Relaxed structures from a DFT study of Er on Si's site in SiC (P63mc); 4H polytype, quasi-cubic (k) Si site

They can include metastable forms, forms that only their symmetry keeps from distorting, and reference structures, such as a clean host or a free molecule. Many lattices were held, and may come from another functional.

A supercell with the defect (36 C, 1 Er and 35 Si atoms, charge -1), relaxed in r2SCAN:
72
Lattice="9.228 0 0 4.614 7.9917 0 0 0 10.0714" pbc="T T T"
C 4.614 2.664 1.889
C 7.696 2.657 1.888
C 10.76 2.657 1.888
C 6.149 5.337 1.888
C 9.228 5.328 1.874
C 12.307 5.337 1.888
C 7.681 7.99 1.888
C 10.776 7.99 1.888
C 0 0 2.183
Si 3.074 1.775 2.517
Si 6.154 1.775 2.517
Si 4.614 4.442 2.517
Si 7.689 4.439 2.504
Si 10.767 4.439 2.504
Si 9.228 7.105 2.504
Si 9.228 1.774 2.578
Si 6.151 7.105 2.578
Si 12.306 7.105 2.578
C 3.075 1.776 4.413
C 6.153 1.776 4.413
C 4.614 4.441 4.413
C 7.693 4.442 4.393
C 10.763 4.442 4.393
C 9.228 7.1 4.393
C 9.228 1.803 4.463
C 6.175 7.091 4.463
C 12.281 7.091 4.463
Si 4.614 2.664 5.043
Si 7.689 2.679 5.04
Si 10.767 2.679 5.04
Si 6.164 5.32 5.04
Si 9.228 5.328 5.024
Si 12.292 5.319 5.04
Si 7.704 7.986 5.04
Si 10.753 7.986 5.04
Si 0 0 5.055
C 4.614 2.664 6.936
C 7.685 2.684 6.905
C 10.772 2.684 6.905
C 6.166 5.313 6.905
C 9.228 5.328 6.914
C 12.29 5.313 6.905
C 7.71 7.987 6.905
C 10.746 7.987 6.905
C 0 0 6.968
Si 1.584 0.915 7.535
Si 7.644 0.915 7.535
Si 9.228 3.55 7.545
Si 4.614 6.163 7.535
Si 7.688 6.217 7.545
Si 10.768 6.217 7.545
Si 4.614 0.885 7.571
Si 3.073 3.554 7.571
Si 6.155 3.554 7.571
C 1.778 1.026 9.331
C 7.451 1.026 9.331
C 4.614 5.94 9.331
C 9.228 3.547 9.44
C 7.686 6.218 9.44
C 10.77 6.218 9.44
C 4.615 0.879 9.462
C 3.068 3.556 9.462
C 6.16 3.557 9.462
Er 0 0 10.044
Si 3.096 0.018 10.056
Si 6.132 0.018 10.056
Si 1.563 2.672 10.056
Si 4.614 2.664 10.068
Si 7.665 2.673 10.056
Si 3.081 5.302 10.056
Si 6.147 5.302 10.056
Si 9.228 5.328 10.058

A supercell with the defect (128 C, 1 Er and 127 Si atoms, charge -1), relaxed in r2SCAN:
256
Lattice="12.304 0 0 6.152 10.6556 0 0 0 20.1428" pbc="T T T"
Si 9.229 5.328 0.003
Si 15.378 5.329 0.003
Si 12.304 10.653 0.003
C 3.073 -0.001 1.887
C 1.536 2.662 1.887
C 4.613 2.663 1.887
C 7.691 2.663 1.887
C 10.767 2.661 1.887
C 6.152 5.329 1.887
C 9.231 5.329 1.893
C 12.304 5.326 1.888
C 15.377 5.329 1.893
C 4.614 7.994 1.887
C 7.689 7.994 1.887
C 10.765 7.992 1.888
C 13.842 7.991 1.888
C 12.304 10.652 1.893
C 15.382 10.654 1.887
C 0 0 2.167
Si 3.073 1.774 2.517
Si 6.153 1.776 2.514
Si 9.232 1.773 2.517
Si 4.614 4.441 2.514
Si 7.691 4.441 2.514
Si 10.767 4.436 2.518
Si 13.843 4.437 2.518
Si 6.152 7.109 2.517
Si 9.225 7.106 2.518
Si 12.304 7.104 2.514
Si 15.384 7.106 2.518
Si 10.764 9.77 2.518
Si 13.846 9.77 2.518
Si 12.305 1.778 2.567
Si 7.692 9.767 2.567
Si 16.917 9.767 2.566
C 3.076 1.776 4.419
C 6.154 1.778 4.413
C 9.233 1.776 4.419
C 4.616 4.441 4.413
C 7.692 4.441 4.413
C 10.767 4.443 4.416
C 13.845 4.443 4.416
C 6.154 7.108 4.419
C 9.231 7.103 4.416
C 12.306 7.105 4.412
C 15.381 7.103 4.416
C 10.77 9.769 4.416
C 13.842 9.769 4.416
C 12.306 1.808 4.459
C 7.718 9.754 4.459
C 16.894 9.754 4.458
Si 0.001 0.001 5.023
Si 6.153 0.001 5.034
Si 4.614 2.664 5.034
Si 7.692 2.664 5.034
Si 3.077 5.329 5.034
Si 6.153 5.33 5.034
Si 9.229 5.328 5.034
Si 12.305 5.328 5.034
Si 10.767 7.992 5.034
Si 13.843 7.992 5.034
Si 10.765 2.672 5.051
Si 13.845 2.672 5.051
Si 7.696 7.988 5.051
Si 16.914 7.988 5.051
Si 9.236 10.654 5.051
Si 15.374 10.654 5.051
C 0 0 6.926
C 3.081 0.003 6.937
C 6.152 0.002 6.925
C 9.223 0.003 6.937
C 1.544 2.667 6.937
C 4.615 2.665 6.925
C 7.689 2.665 6.925
C 10.761 2.667 6.937
C 3.078 5.327 6.925
C 6.152 5.327 6.925
C 9.227 5.327 6.925
C 12.304 5.328 6.924
C 4.614 7.986 6.937
C 7.69 7.986 6.937
C 10.766 7.992 6.924
C 13.842 7.992 6.924
Si 1.536 0.887 7.557
Si 4.615 0.889 7.559
Si 7.688 0.889 7.559
Si 10.766 0.887 7.557
Si 3.078 3.552 7.559
Si 6.152 3.551 7.554
Si 9.225 3.552 7.559
Si 12.303 3.551 7.557
Si 4.614 6.213 7.559
Si 7.689 6.213 7.559
Si 10.765 6.215 7.552
Si 13.842 6.215 7.552
Si 6.151 8.88 7.557
Si 9.227 8.879 7.557
Si 12.303 8.88 7.552
Si 15.379 8.879 7.557
C 6.15 3.55 9.448
C 12.302 3.55 9.45
C 10.763 6.213 9.445
C 13.841 6.213 9.445
C 9.226 8.878 9.45
C 12.302 8.879 9.445
C 15.378 8.878 9.45
C 1.536 0.886 9.451
C 4.613 0.888 9.451
C 7.687 0.888 9.451
C 10.764 0.886 9.451
C 3.076 3.55 9.451
C 9.224 3.55 9.451
C 4.613 6.212 9.451
C 7.687 6.212 9.451
C 6.15 8.878 9.451
Si -0.001 -0.001 10.073
Si 3.075 -0.001 10.072
Si 6.151 0 10.071
Si 9.227 -0.001 10.072
Si 1.537 2.663 10.072
Si 4.614 2.664 10.073
Si 7.688 2.664 10.073
Si 10.765 2.663 10.072
Si 3.076 5.326 10.071
Si 6.151 5.326 10.073
Si 9.226 5.326 10.071
Si 12.303 5.327 10.068
Si 4.613 7.991 10.072
Si 7.689 7.991 10.072
Si 10.766 7.99 10.068
Si 13.84 7.99 10.068
C 0 0 11.957
C 3.076 -0.001 11.958
C 6.152 0.001 11.954
C 9.228 -0.001 11.958
C 1.537 2.664 11.958
C 4.615 2.664 11.958
C 7.689 2.664 11.958
C 10.767 2.664 11.958
C 3.077 5.327 11.954
C 6.152 5.326 11.958
C 9.227 5.327 11.954
C 12.304 5.329 11.951
C 4.614 7.992 11.958
C 7.69 7.992 11.958
C 10.767 7.991 11.951
C 13.841 7.991 11.951
Si 3.078 1.777 12.588
Si 6.153 1.776 12.591
Si 9.228 1.777 12.588
Si 12.305 1.774 12.592
Si 4.615 4.441 12.591
Si 7.691 4.44 12.591
Si 10.767 4.443 12.584
Si 13.842 4.443 12.584
Si 6.153 7.103 12.588
Si 9.231 7.104 12.584
Si 12.305 7.104 12.585
Si 15.378 7.104 12.584
Si 7.688 9.77 12.592
Si 10.769 9.766 12.584
Si 13.841 9.766 12.584
Si 16.922 9.77 12.592
C 3.08 1.778 14.476
C 6.154 1.777 14.482
C 9.229 1.778 14.476
C 12.306 1.775 14.484
C 4.616 4.442 14.482
C 7.692 4.442 14.483
C 10.769 4.447 14.47
C 13.843 4.447 14.469
C 6.154 7.104 14.476
C 9.235 7.104 14.47
C 12.306 7.105 14.476
C 15.377 7.104 14.47
C 7.69 9.771 14.484
C 10.773 9.766 14.469
C 13.84 9.766 14.469
C 16.923 9.771 14.484
Si 0.002 0.001 15.137
Si 4.614 2.664 15.11
Si 7.693 2.664 15.11
Si 10.767 2.673 15.095
Si 13.844 2.673 15.094
Si 6.153 5.33 15.11
Si 9.231 5.33 15.103
Si 12.305 5.33 15.102
Si 15.379 5.33 15.103
Si 7.698 7.989 15.095
Si 10.769 7.992 15.102
Si 13.841 7.992 15.102
Si 16.912 7.989 15.095
Si 9.237 10.652 15.094
Si 12.305 10.653 15.103
Si 15.374 10.652 15.095
C 0.001 0.001 17.046
C 4.614 2.664 16.996
C 7.692 2.663 16.996
C 10.764 2.684 16.964
C 13.845 2.685 16.962
C 6.152 5.329 16.996
C 9.23 5.329 16.986
C 12.304 5.33 16.988
C 15.378 5.33 16.986
C 7.706 7.981 16.964
C 10.768 7.99 16.988
C 13.84 7.99 16.988
C 16.901 7.981 16.963
C 9.248 10.647 16.962
C 15.362 10.647 16.963
C 12.305 10.653 16.985
Si 1.594 0.92 17.603
Si 4.619 0.883 17.627
Si 7.685 0.883 17.627
Si 10.71 0.918 17.606
Si 12.304 3.549 17.613
Si 3.074 3.558 17.627
Si 6.152 3.551 17.629
Si 9.229 3.557 17.627
Si 4.607 6.214 17.627
Si 7.695 6.214 17.627
Si 10.766 6.215 17.623
Si 13.841 6.215 17.623
Si 6.151 8.817 17.607
Si 9.226 8.88 17.613
Si 12.303 8.879 17.623
Si 15.38 8.879 17.614
C 1.803 1.04 19.402
C 10.501 1.035 19.404
C 6.148 8.577 19.405
C 4.657 0.884 19.52
C 7.646 0.884 19.519
C 12.303 3.544 19.51
C 3.094 3.59 19.52
C 6.151 3.551 19.519
C 9.209 3.589 19.52
C 4.589 6.179 19.52
C 7.713 6.18 19.52
C 10.766 6.215 19.518
C 13.838 6.214 19.518
C 9.222 8.881 19.51
C 12.301 8.876 19.517
C 15.379 8.878 19.51
Er 0.006 0.005 20.089
Si 3.12 0.02 20.125
Si 9.185 0.018 20.125
Si 1.578 2.691 20.125
Si 4.616 2.665 20.137
Si 7.688 2.664 20.137
Si 10.724 2.688 20.124
Si 6.151 5.325 20.136
Si 12.303 5.323 20.138
Si 4.609 7.945 20.124
Si 7.69 7.943 20.124
Si 10.763 7.992 20.138
Si 13.842 7.991 20.138

A supercell with the defect (36 C, 1 Er and 35 Si atoms, charge -1), relaxed in HSE06 with r2SCAN's correction to the forces for the k-mesh:
72
Lattice="9.2062 0 0 4.6031 7.9728 0 0 0 10.0483" pbc="T T T"
C 7.679 2.65 1.88
C 10.735 2.65 1.881
C 4.604 2.657 1.882
C 6.135 5.324 1.881
C 9.207 5.314 1.866
C 12.278 5.323 1.881
C 7.663 7.97 1.88
C 10.751 7.97 1.881
C 0.001 -0.001 2.176
Si 3.07 1.772 2.508
Si 6.143 1.772 2.508
Si 4.606 4.434 2.508
Si 7.674 4.43 2.495
Si 10.745 4.43 2.495
Si 9.209 7.09 2.495
Si 9.209 1.773 2.571
Si 6.141 7.089 2.571
Si 12.278 7.089 2.571
C 3.075 1.777 4.4
C 6.145 1.777 4.4
C 4.61 4.436 4.4
C 7.682 4.437 4.379
C 10.744 4.437 4.379
C 9.213 7.089 4.379
C 9.213 1.804 4.45
C 6.168 7.079 4.45
C 12.259 7.079 4.45
Si 0.004 0.003 5.037
Si 4.607 2.661 5.028
Si 7.673 2.676 5.025
Si 10.746 2.676 5.025
Si 6.153 5.309 5.025
Si 9.21 5.318 5.01
Si 12.266 5.309 5.024
Si 7.69 7.97 5.024
Si 10.73 7.97 5.025
C 0.002 0 6.946
C 4.605 2.657 6.918
C 7.668 2.678 6.886
C 10.748 2.678 6.886
C 6.153 5.3 6.886
C 9.208 5.315 6.896
C 12.262 5.3 6.886
C 7.694 7.967 6.886
C 10.722 7.967 6.886
Si 1.579 0.91 7.512
Si 7.625 0.91 7.512
Si 9.205 3.539 7.525
Si 4.602 6.146 7.512
Si 7.668 6.2 7.525
Si 10.741 6.2 7.525
Si 4.602 0.88 7.552
Si 3.065 3.543 7.552
Si 6.139 3.543 7.552
C 1.768 1.018 9.305
C 7.428 1.018 9.306
C 4.597 5.921 9.306
C 4.598 0.872 9.438
C 3.056 3.543 9.438
C 6.139 3.543 9.438
C 9.2 3.533 9.416
C 7.662 6.198 9.416
C 10.739 6.198 9.416
Si 3.087 0.015 10.03
Si 6.115 0.015 10.03
Si 1.557 2.665 10.03
Si 4.6 2.655 10.042
Si 7.644 2.665 10.03
Si 3.07 5.287 10.03
Si 6.13 5.287 10.03
Si 9.203 5.313 10.031
Er 4.602 7.971 10.017

A supercell with the defect (36 C, 1 Er and 35 Si atoms, charge -1), relaxed in PBEsol with r2SCAN's correction to the forces for the k-mesh:
72
Lattice="9.2371 0 0 4.6185 7.9995 0 0 0 10.0796" pbc="T T T"
C 4.619 2.666 1.888
C 7.705 2.659 1.887
C 10.771 2.659 1.887
C 6.156 5.341 1.887
C 9.238 5.332 1.872
C 12.32 5.341 1.886
C 7.689 7.997 1.887
C 10.787 7.996 1.887
C 0.001 -0.001 2.181
Si 3.08 1.778 2.516
Si 6.163 1.778 2.516
Si 4.622 4.448 2.516
Si 7.7 4.445 2.503
Si 10.781 4.445 2.503
Si 9.241 7.113 2.503
Si 9.24 1.781 2.576
Si 6.163 7.111 2.576
Si 12.318 7.112 2.576
C 3.085 1.784 4.414
C 6.166 1.784 4.414
C 4.625 4.451 4.414
C 7.708 4.453 4.392
C 10.78 4.453 4.392
C 9.244 7.113 4.392
C 9.244 1.811 4.463
C 6.189 7.103 4.463
C 12.3 7.103 4.463
Si 0.004 0.004 5.049
Si 4.622 2.67 5.045
Si 7.699 2.686 5.04
Si 10.782 2.686 5.04
Si 6.174 5.327 5.04
Si 9.241 5.337 5.026
Si 12.307 5.327 5.04
Si 7.716 7.997 5.04
Si 10.766 7.997 5.04
C 4.62 2.666 6.94
C 7.693 2.686 6.908
C 10.783 2.687 6.908
C 6.174 5.318 6.908
C 9.238 5.333 6.917
C 12.302 5.318 6.908
C 7.72 7.994 6.907
C 10.758 7.994 6.908
C 0.002 0 6.964
Si 1.583 0.912 7.532
Si 7.653 0.911 7.533
Si 9.236 3.55 7.548
Si 4.617 6.17 7.533
Si 7.694 6.221 7.548
Si 10.777 6.221 7.548
Si 4.618 0.883 7.577
Si 3.075 3.555 7.577
Si 6.159 3.554 7.577
C 1.773 1.021 9.333
C 7.455 1.019 9.335
C 4.611 5.943 9.334
C 9.231 3.546 9.445
C 7.688 6.218 9.445
C 10.773 6.218 9.445
C 4.614 0.874 9.47
C 3.065 3.555 9.47
C 6.159 3.554 9.469
Er 4.619 7.998 10.05
Si 3.095 0.011 10.064
Si 6.137 0.011 10.064
Si 1.558 2.673 10.063
Si 4.615 2.664 10.075
Si 7.673 2.673 10.064
Si 3.079 5.308 10.064
Si 6.151 5.307 10.063
Si 9.234 5.331 10.062
